Relaxed structures from a DFT study of interstitial H at the 1/2⟨110⟩ 60° dislocation in Rh (Fm-3m)

They can include metastable forms and reference structures, such as a clean host or a free molecule. Learned potentials proposed many of the starting structures, and made any amorphous part.

The defect in the dipole's cell (HRh630), relaxed in PBEsol with the first 414 atoms held:
631
Lattice="40.6923 0 -0.6684 1.2043 26.2167 0.6924 0 0 8.0214" pbc="T T T"
Rh 39.639 9.877 -0.299
Rh 38.204 7.618 -0.202
Rh 35.098 9.699 -0.171
Rh 36.579 11.949 -0.233
Rh 33.527 14.043 -0.163
Rh 33.828 0.95 -0.06
Rh 30.61 3.037 -0.112
Rh 35.337 3.162 -0.056
Rh 27.461 5.187 -0.125
Rh 32.133 5.243 -0.098
Rh 36.815 5.379 -0.078
Rh 24.398 7.395 -0.107
Rh 29.011 7.377 -0.102
Rh 19.806 7.525 -0.113
Rh 33.62 7.463 -0.122
Rh 25.966 9.565 -0.075
Rh 30.534 9.587 -0.102
Rh 21.406 9.667 -0.066
Rh 27.502 11.751 -0.056
Rh 32.038 11.811 -0.119
Rh 29.014 13.962 -0.051
Rh 38.6 1.124 0.007
Rh 40.088 3.338 0.003
Rh 2.021 7.829 0.24
Rh 33.509 24.956 0.602
Rh 0.868 5.543 0.703
Rh 35.343 20.712 0.672
Rh 36.815 22.917 0.705
Rh 38.303 25.131 0.701
Rh 2.701 1.299 0.774
Rh 40.088 20.876 0.786
Rh 41.566 23.092 0.764
Rh 7.524 1.367 0.937
Rh 4.237 3.482 0.891
Rh 40.325 14.306 0.942
Rh 38.699 18.637 0.91
Rh 9.119 3.534 1.036
Rh 40.47 7.722 1.049
Rh 38.845 12.043 1.031
Rh 37.264 16.377 1.008
Rh 5.761 5.64 1.101
Rh 37.373 9.78 1.11
Rh 35.793 14.118 1.095
Rh 34.191 18.426 1.138
Rh 31.446 0.884 1.229
Rh 28.246 3.013 1.191
Rh 25.124 5.201 1.198
Rh 29.797 5.202 1.227
Rh 34.471 5.305 1.249
Rh 15.682 5.508 1.171
Rh 10.679 5.668 1.161
Rh 22.096 7.448 1.227
Rh 26.704 7.371 1.234
Rh 31.317 7.41 1.23
Rh 35.918 7.533 1.186
Rh 17.535 7.624 1.223
Rh 13.092 7.872 1.235
Rh 32.817 9.634 1.207
Rh 34.31 11.87 1.167
Rh 31.266 13.992 1.238
Rh 32.747 16.215 1.195
Rh 36.211 1.033 1.312
Rh 32.972 3.09 1.255
Rh 37.709 3.246 1.306
Rh 39.172 5.462 1.281
Rh 8.712 7.89 1.279
Rh 23.683 9.601 1.267
Rh 28.251 9.561 1.252
Rh 19.139 9.757 1.275
Rh 14.644 9.988 1.295
Rh 10.167 10.113 1.344
Rh 29.769 11.771 1.255
Rh 16.198 12.118 1.341
Rh 4.257 7.856 1.431
Rh 5.706 10.07 1.444
Rh 7.198 12.293 1.428
Rh 11.697 12.292 1.371
Rh 13.247 14.443 1.402
Rh 8.709 14.504 1.432
Rh 2.382 25.305 1.436
Rh 2.685 12.212 1.54
Rh 4.172 14.444 1.496
Rh 1.112 16.556 1.548
Rh 5.676 16.668 1.478
Rh 10.244 16.691 1.451
Rh 2.59 18.792 1.498
Rh 7.199 18.879 1.478
Rh 4.077 21.012 1.474
Rh 8.749 21.069 1.501
Rh 5.6 23.218 1.488
Rh 7.151 25.407 1.544
Rh 1.209 9.975 1.613
Rh 10.326 23.24 1.551
Rh 32.883 20.661 1.745
Rh 34.413 22.821 1.972
Rh 35.906 25.035 1.999
Rh 0.304 1.219 2.051
Rh 1.797 3.434 2.077
Rh 37.731 20.793 2.1
Rh 39.194 23.009 2.075
Rh 40.692 25.222 2.07
Rh 5.11 1.342 2.204
Rh 40.986 18.722 2.196
Rh 9.931 1.367 2.315
Rh 6.673 3.512 2.323
Rh 3.327 5.594 2.303
Rh 41.111 12.137 2.288
Rh 39.531 16.474 2.272
Rh 36.434 18.532 2.334
Rh 11.568 3.517 2.406
Rh 39.639 9.877 2.374
Rh 36.579 11.949 2.441
Rh 38.059 14.212 2.351
Rh 35.003 16.28 2.438
Rh 27.461 5.187 2.549
Rh 13.223 5.612 2.504
Rh 8.193 5.663 2.482
Rh 38.204 7.618 2.472
Rh 35.098 9.699 2.502
Rh 33.527 14.043 2.511
Rh 33.828 0.95 2.613
Rh 30.61 3.037 2.562
Rh 35.337 3.162 2.617
Rh 32.133 5.243 2.576
Rh 36.815 5.379 2.596
Rh 24.398 7.395 2.567
Rh 29.011 7.377 2.572
Rh 19.806 7.525 2.561
Rh 33.62 7.463 2.552
Rh 15.296 7.746 2.563
Rh 10.905 7.923 2.589
Rh 25.966 9.565 2.599
Rh 30.534 9.587 2.572
Rh 21.406 9.667 2.608
Rh 16.886 9.868 2.619
Rh 27.502 11.751 2.618
Rh 32.038 11.811 2.554
Rh 29.014 13.962 2.622
Rh 31.955 18.4 2.62
Rh 38.6 1.124 2.681
Rh 40.088 3.338 2.677
Rh 6.492 7.859 2.666
Rh 7.936 10.096 2.723
Rh 12.404 10.082 2.652
Rh 13.949 12.223 2.691
Rh 9.446 12.31 2.731
Rh 4.946 12.263 2.812
Rh 6.442 14.485 2.795
Rh 10.978 14.492 2.751
Rh 3.393 16.621 2.843
Rh 7.96 16.694 2.798
Rh 4.893 18.845 2.82
Rh 9.506 18.885 2.816
Rh 1.739 20.95 2.801
Rh 6.413 21.054 2.822
Rh 3.238 23.165 2.794
Rh 4.764 25.371 2.82
Rh 2.021 7.829 2.913
Rh 3.464 10.04 2.855
Rh 1.901 14.385 2.884
Rh 7.963 23.243 2.859
Rh 9.538 25.418 2.928
Rh 35.343 20.712 3.346
Rh 33.509 24.956 3.276
Rh 2.701 1.299 3.447
Rh 0.868 5.543 3.376
Rh 36.815 22.917 3.379
Rh 41.566 23.092 3.438
Rh 38.303 25.131 3.375
Rh 40.088 20.876 3.459
Rh 7.524 1.367 3.611
Rh 4.237 3.482 3.565
Rh 40.325 14.306 3.616
Rh 38.699 18.637 3.584
Rh 9.119 3.534 3.71
Rh 40.47 7.722 3.722
Rh 38.845 12.043 3.705
Rh 37.264 16.377 3.682
Rh 15.682 5.508 3.845
Rh 5.761 5.64 3.775
Rh 10.679 5.668 3.835
Rh 37.373 9.78 3.784
Rh 34.31 11.87 3.84
Rh 35.793 14.118 3.769
Rh 34.191 18.426 3.811
Rh 31.446 0.884 3.903
Rh 28.247 3.013 3.864
Rh 32.972 3.09 3.929
Rh 25.124 5.201 3.871
Rh 29.797 5.202 3.901
Rh 34.471 5.305 3.923
Rh 22.096 7.448 3.901
Rh 26.704 7.371 3.908
Rh 31.317 7.41 3.904
Rh 35.918 7.533 3.86
Rh 17.535 7.624 3.897
Rh 13.092 7.872 3.909
Rh 23.683 9.601 3.941
Rh 28.251 9.561 3.926
Rh 32.817 9.634 3.881
Rh 19.139 9.757 3.949
Rh 29.769 11.771 3.929
Rh 31.266 13.992 3.912
Rh 32.747 16.215 3.869
Rh 36.211 1.033 3.985
Rh 37.709 3.246 3.98
Rh 39.172 5.462 3.955
Rh 8.712 7.89 3.953
Rh 14.644 9.988 3.969
Rh 10.167 10.113 4.018
Rh 16.198 12.118 4.015
Rh 11.697 12.292 4.044
Rh 4.257 7.856 4.105
Rh 5.706 10.07 4.117
Rh 7.198 12.293 4.102
Rh 13.247 14.443 4.076
Rh 8.709 14.504 4.106
Rh 10.244 16.691 4.125
Rh 4.077 21.012 4.148
Rh 2.382 25.305 4.11
Rh 2.685 12.212 4.213
Rh 4.172 14.444 4.17
Rh 1.112 16.556 4.222
Rh 5.676 16.668 4.152
Rh 2.59 18.792 4.172
Rh 7.199 18.879 4.152
Rh 8.749 21.069 4.175
Rh 5.6 23.218 4.161
Rh 10.326 23.24 4.225
Rh 7.151 25.407 4.217
Rh 1.209 9.975 4.286
Rh 32.883 20.661 4.419
Rh 34.413 22.821 4.646
Rh 0.304 1.219 4.725
Rh 39.194 23.009 4.749
Rh 35.906 25.035 4.672
Rh 40.692 25.222 4.744
Rh 1.797 3.434 4.751
Rh 37.731 20.793 4.774
Rh 5.11 1.342 4.877
Rh 39.531 16.474 4.946
Rh 40.986 18.722 4.87
Rh 9.931 1.367 4.989
Rh 6.672 3.512 4.996
Rh 3.327 5.594 4.977
Rh 39.639 9.877 5.048
Rh 41.111 12.137 4.962
Rh 38.059 14.212 5.025
Rh 36.434 18.532 5.008
Rh 11.568 3.517 5.079
Rh 38.204 7.618 5.146
Rh 36.579 11.949 5.114
Rh 35.003 16.28 5.112
Rh 30.61 3.037 5.236
Rh 27.461 5.187 5.223
Rh 32.133 5.243 5.25
Rh 13.223 5.612 5.177
Rh 8.193 5.663 5.156
Rh 24.398 7.395 5.241
Rh 29.011 7.377 5.246
Rh 19.806 7.525 5.234
Rh 33.62 7.463 5.226
Rh 15.296 7.746 5.237
Rh 30.534 9.587 5.246
Rh 35.098 9.699 5.176
Rh 32.038 11.811 5.228
Rh 33.527 14.043 5.185
Rh 33.828 0.95 5.287
Rh 35.337 3.162 5.291
Rh 40.088 3.338 5.35
Rh 36.815 5.379 5.27
Rh 6.492 7.859 5.34
Rh 10.905 7.923 5.263
Rh 25.966 9.565 5.272
Rh 21.406 9.667 5.282
Rh 16.886 9.868 5.293
Rh 12.404 10.082 5.325
Rh 27.502 11.751 5.292
Rh 29.014 13.962 5.296
Rh 31.955 18.4 5.294
Rh 38.6 1.124 5.354
Rh 7.936 10.096 5.397
Rh 13.949 12.223 5.365
Rh 9.446 12.31 5.404
Rh 10.978 14.492 5.425
Rh 3.464 10.04 5.529
Rh 4.946 12.263 5.486
Rh 6.442 14.485 5.469
Rh 3.393 16.621 5.517
Rh 7.96 16.694 5.472
Rh 4.893 18.845 5.494
Rh 9.506 18.885 5.49
Rh 1.739 20.95 5.475
Rh 6.413 21.054 5.496
Rh 3.238 23.165 5.468
Rh 7.963 23.243 5.533
Rh 4.764 25.371 5.494
Rh 2.021 7.829 5.587
Rh 1.901 14.385 5.557
Rh 9.538 25.418 5.602
Rh 33.509 24.956 5.95
Rh 0.868 5.543 6.05
Rh 35.343 20.712 6.02
Rh 38.303 25.131 6.049
Rh 2.701 1.299 6.121
Rh 40.088 20.876 6.133
Rh 36.815 22.917 6.052
Rh 41.566 23.092 6.112
Rh 4.237 3.482 6.239
Rh 7.524 1.367 6.284
Rh 40.325 14.306 6.29
Rh 38.699 18.637 6.258
Rh 9.119 3.534 6.383
Rh 5.761 5.64 6.449
Rh 40.47 7.722 6.396
Rh 38.845 12.043 6.378
Rh 35.793 14.118 6.442
Rh 37.264 16.377 6.356
Rh 28.247 3.013 6.538
Rh 25.124 5.201 6.545
Rh 15.682 5.508 6.518
Rh 10.679 5.668 6.509
Rh 35.918 7.533 6.533
Rh 37.373 9.78 6.457
Rh 34.31 11.87 6.514
Rh 32.747 16.215 6.543
Rh 34.191 18.426 6.485
Rh 31.446 0.884 6.576
Rh 32.972 3.09 6.603
Rh 29.797 5.202 6.575
Rh 34.471 5.305 6.596
Rh 39.172 5.462 6.629
Rh 22.096 7.448 6.574
Rh 26.704 7.371 6.581
Rh 31.317 7.41 6.577
Rh 17.535 7.624 6.571
Rh 8.712 7.89 6.627
Rh 13.092 7.872 6.583
Rh 23.683 9.601 6.614
Rh 28.251 9.561 6.599
Rh 32.817 9.634 6.554
Rh 19.139 9.757 6.622
Rh 14.644 9.988 6.643
Rh 29.769 11.771 6.602
Rh 31.266 13.992 6.585
Rh 36.211 1.033 6.659
Rh 37.709 3.246 6.654
Rh 10.167 10.113 6.691
Rh 16.198 12.118 6.689
Rh 11.697 12.292 6.718
Rh 4.257 7.856 6.778
Rh 5.706 10.071 6.791
Rh 7.198 12.293 6.775
Rh 4.172 14.444 6.843
Rh 13.247 14.443 6.75
Rh 8.709 14.504 6.78
Rh 5.676 16.668 6.826
Rh 10.244 16.691 6.799
Rh 2.59 18.792 6.846
Rh 7.199 18.879 6.826
Rh 4.077 21.012 6.821
Rh 8.749 21.069 6.848
Rh 5.6 23.218 6.835
Rh 2.382 25.305 6.784
Rh 2.685 12.212 6.887
Rh 1.112 16.556 6.895
Rh 10.326 23.24 6.898
Rh 7.151 25.407 6.891
Rh 1.209 9.975 6.96
Rh 32.883 20.661 7.092
Rh 34.413 22.821 7.319
Rh 35.906 25.035 7.346
Rh 0.304 1.219 7.398
Rh 1.797 3.434 7.424
Rh 37.731 20.793 7.447
Rh 39.194 23.009 7.422
Rh 40.692 25.222 7.417
Rh 40.986 18.722 7.544
Rh 5.11 1.342 7.551
Rh 41.111 12.137 7.635
Rh 39.531 16.474 7.62
Rh 9.931 1.367 7.662
Rh 6.672 3.512 7.67
Rh 3.327 5.594 7.651
Rh 38.059 14.212 7.698
Rh 36.434 18.532 7.681
Rh 11.568 3.517 7.753
Rh 8.193 5.663 7.829
Rh 35.003 16.28 7.785
Rh 13.223 5.612 7.851
Rh 15.296 7.746 7.911
Rh 10.905 7.924 7.936
Rh 6.492 7.859 8.014
Rh 16.886 9.868 7.967
Rh 12.404 10.082 7.999
Rh 13.949 12.223 8.038
Rh 31.955 18.4 7.967
Rh 7.936 10.096 8.07
Rh 9.446 12.31 8.078
Rh 6.442 14.485 8.143
Rh 10.978 14.492 8.1
Rh 7.96 16.694 8.146
Rh 1.739 20.95 8.149
Rh 3.238 23.165 8.142
Rh 3.464 10.04 8.202
Rh 4.946 12.263 8.16
Rh 1.901 14.385 8.232
Rh 3.393 16.621 8.191
Rh 4.893 18.845 8.168
Rh 9.506 18.885 8.164
Rh 6.413 21.054 8.171
Rh 7.963 23.243 8.207
Rh 4.764 25.371 8.168
Rh 9.538 25.418 8.276
Rh 19.525 1.007 -0.281
Rh 24.295 0.861 -0.244
Rh 29.062 0.851 -0.167
Rh 25.886 3.018 -0.175
Rh 21.157 3.114 -0.21
Rh 22.783 5.244 -0.15
Rh 22.965 11.811 -0.027
Rh 24.514 13.963 0.005
Rh 26.042 16.145 0.031
Rh 23.106 18.372 0.144
Rh 27.494 18.369 0.097
Rh 25.57 20.593 0.219
Rh 20.502 20.724 0.227
Rh 30.454 20.615 0.277
Rh 27.112 22.73 0.345
Rh 22.248 22.842 0.31
Rh 23.892 24.937 0.372
Rh 28.695 24.894 0.442
Rh 31.977 22.774 0.484
Rh 17.131 1.116 1.041
Rh 12.331 1.321 1.006
Rh 26.675 0.84 1.123
Rh 21.913 0.916 1.072
Rh 23.524 3.05 1.142
Rh 18.781 3.205 1.115
Rh 13.991 3.427 1.091
Rh 20.436 5.313 1.179
Rh 25.234 11.763 1.298
Rh 20.7 11.894 1.32
Rh 26.764 13.948 1.319
Rh 28.273 16.162 1.327
Rh 22.261 14.027 1.359
Rh 17.763 14.252 1.383
Rh 23.806 16.169 1.397
Rh 19.32 16.382 1.431
Rh 14.803 16.589 1.443
Rh 29.717 18.396 1.384
Rh 25.296 18.338 1.461
Rh 20.907 18.495 1.488
Rh 16.4 18.729 1.49
Rh 11.811 18.86 1.483
Rh 18.132 20.852 1.541
Rh 13.425 21.012 1.527
Rh 23.021 20.634 1.556
Rh 28.03 20.594 1.571
Rh 24.659 22.739 1.648
Rh 19.817 22.943 1.618
Rh 15.053 23.141 1.587
Rh 11.92 25.398 1.622
Rh 29.548 22.746 1.73
Rh 26.287 24.892 1.738
Rh 21.484 25.025 1.689
Rh 16.687 25.248 1.66
Rh 31.103 24.915 1.847
Rh 24.293 0.86 2.429
Rh 19.527 1.007 2.392
Rh 14.733 1.227 2.363
Rh 16.392 3.314 2.441
Rh 29.061 0.85 2.506
Rh 25.885 3.017 2.499
Rh 21.157 3.114 2.464
Rh 22.784 5.244 2.524
Rh 18.073 5.403 2.511
Rh 22.965 11.811 2.647
Rh 30.505 16.185 2.606
Rh 18.445 12 2.666
Rh 24.514 13.962 2.679
Rh 20.011 14.133 2.709
Rh 15.51 14.359 2.73
Rh 26.042 16.145 2.705
Rh 21.564 16.258 2.755
Rh 17.068 16.497 2.775
Rh 12.526 16.655 2.783
Rh 23.109 18.372 2.814
Rh 27.494 18.37 2.772
Rh 18.669 18.628 2.827
Rh 14.112 18.808 2.824
Rh 25.558 20.59 2.89
Rh 20.54 20.743 2.88
Rh 15.774 20.942 2.872
Rh 11.085 21.055 2.853
Rh 17.429 23.05 2.937
Rh 12.687 23.206 2.909
Rh 30.456 20.615 2.951
Rh 27.107 22.727 3.017
Rh 22.227 22.819 2.962
Rh 23.887 24.933 3.048
Rh 19.081 25.14 3.011
Rh 14.301 25.339 2.98
Rh 28.693 24.892 3.115
Rh 31.978 22.774 3.158
Rh 21.913 0.916 3.745
Rh 17.131 1.117 3.715
Rh 12.331 1.321 3.68
Rh 26.676 0.84 3.796
Rh 23.523 3.051 3.816
Rh 18.781 3.205 3.789
Rh 13.991 3.427 3.765
Rh 20.436 5.312 3.853
Rh 25.234 11.763 3.972
Rh 20.7 11.893 3.993
Rh 26.765 13.947 3.993
Rh 22.261 14.027 4.033
Rh 28.273 16.162 4
Rh 17.763 14.252 4.057
Rh 23.806 16.168 4.072
Rh 19.32 16.382 4.103
Rh 14.803 16.588 4.116
Rh 25.297 18.337 4.135
Rh 29.717 18.396 4.057
Rh 20.907 18.496 4.158
Rh 16.4 18.729 4.163
Rh 11.811 18.86 4.157
Rh 23.022 20.632 4.208
Rh 28.031 20.594 4.243
Rh 18.133 20.851 4.213
Rh 13.425 21.012 4.2
Rh 24.662 22.737 4.321
Rh 19.817 22.942 4.278
Rh 15.054 23.141 4.261
Rh 16.687 25.248 4.333
Rh 11.92 25.398 4.296
Rh 29.549 22.747 4.403
Rh 26.287 24.892 4.411
Rh 21.482 25.026 4.364
Rh 31.104 24.915 4.52
Rh 14.732 1.227 5.037
Rh 24.295 0.861 5.102
Rh 19.525 1.007 5.065
Rh 21.157 3.114 5.138
Rh 16.392 3.313 5.115
Rh 29.062 0.851 5.18
Rh 25.886 3.018 5.173
Rh 22.784 5.244 5.197
Rh 18.073 5.402 5.185
Rh 22.965 11.811 5.321
Rh 18.445 12 5.34
Rh 30.505 16.185 5.28
Rh 24.514 13.963 5.353
Rh 20.011 14.133 5.382
Rh 15.509 14.358 5.404
Rh 26.042 16.145 5.38
Rh 21.564 16.257 5.427
Rh 17.068 16.496 5.448
Rh 27.494 18.369 5.446
Rh 12.526 16.655 5.457
Rh 23.107 18.372 5.484
Rh 18.67 18.628 5.501
Rh 14.111 18.808 5.498
Rh 20.506 20.722 5.532
Rh 15.771 20.942 5.544
Rh 11.086 21.054 5.527
Rh 25.575 20.592 5.562
Rh 30.455 20.615 5.625
Rh 22.252 22.84 5.614
Rh 17.43 23.049 5.609
Rh 12.687 23.206 5.583
Rh 27.115 22.73 5.69
Rh 23.891 24.937 5.723
Rh 19.082 25.139 5.683
Rh 14.301 25.339 5.654
Rh 31.977 22.774 5.832
Rh 28.696 24.894 5.789
Rh 21.914 0.917 6.42
Rh 17.131 1.116 6.389
Rh 12.331 1.321 6.354
Rh 13.991 3.427 6.439
Rh 26.677 0.842 6.47
Rh 23.524 3.05 6.49
Rh 18.781 3.204 6.463
Rh 20.436 5.313 6.527
Rh 25.234 11.763 6.646
Rh 20.7 11.894 6.667
Rh 26.765 13.947 6.667
Rh 22.261 14.028 6.706
Rh 17.763 14.252 6.731
Rh 23.805 16.169 6.745
Rh 28.273 16.161 6.674
Rh 29.717 18.396 6.731
Rh 19.32 16.381 6.778
Rh 14.803 16.588 6.79
Rh 25.295 18.34 6.809
Rh 20.907 18.487 6.833
Rh 16.4 18.729 6.837
Rh 11.811 18.86 6.831
Rh 23.102 20.616 6.889
Rh 28.033 20.594 6.918
Rh 18.119 20.848 6.887
Rh 13.426 21.012 6.874
H 21.519 21.629 6.925
Rh 15.053 23.141 6.935
Rh 24.691 22.751 6.997
Rh 19.799 22.951 6.959
Rh 21.483 25.032 7.037
Rh 16.687 25.248 7.007
Rh 11.92 25.397 6.97
Rh 29.548 22.747 7.077
Rh 26.293 24.898 7.085
Rh 31.104 24.915 7.194
Rh 14.732 1.227 7.711
Rh 16.392 3.313 7.789
Rh 18.073 5.402 7.858
Rh 18.445 12 8.014
Rh 30.505 16.185 7.954
Rh 20.011 14.133 8.056
Rh 15.509 14.359 8.078
Rh 21.564 16.257 8.103
Rh 17.068 16.496 8.123
Rh 12.526 16.655 8.131
Rh 18.67 18.628 8.174
Rh 14.111 18.808 8.171
Rh 15.771 20.942 8.22
Rh 11.086 21.055 8.2
Rh 17.429 23.049 8.285
Rh 12.687 23.206 8.256
Rh 14.301 25.339 8.328
Rh 19.082 25.138 8.359
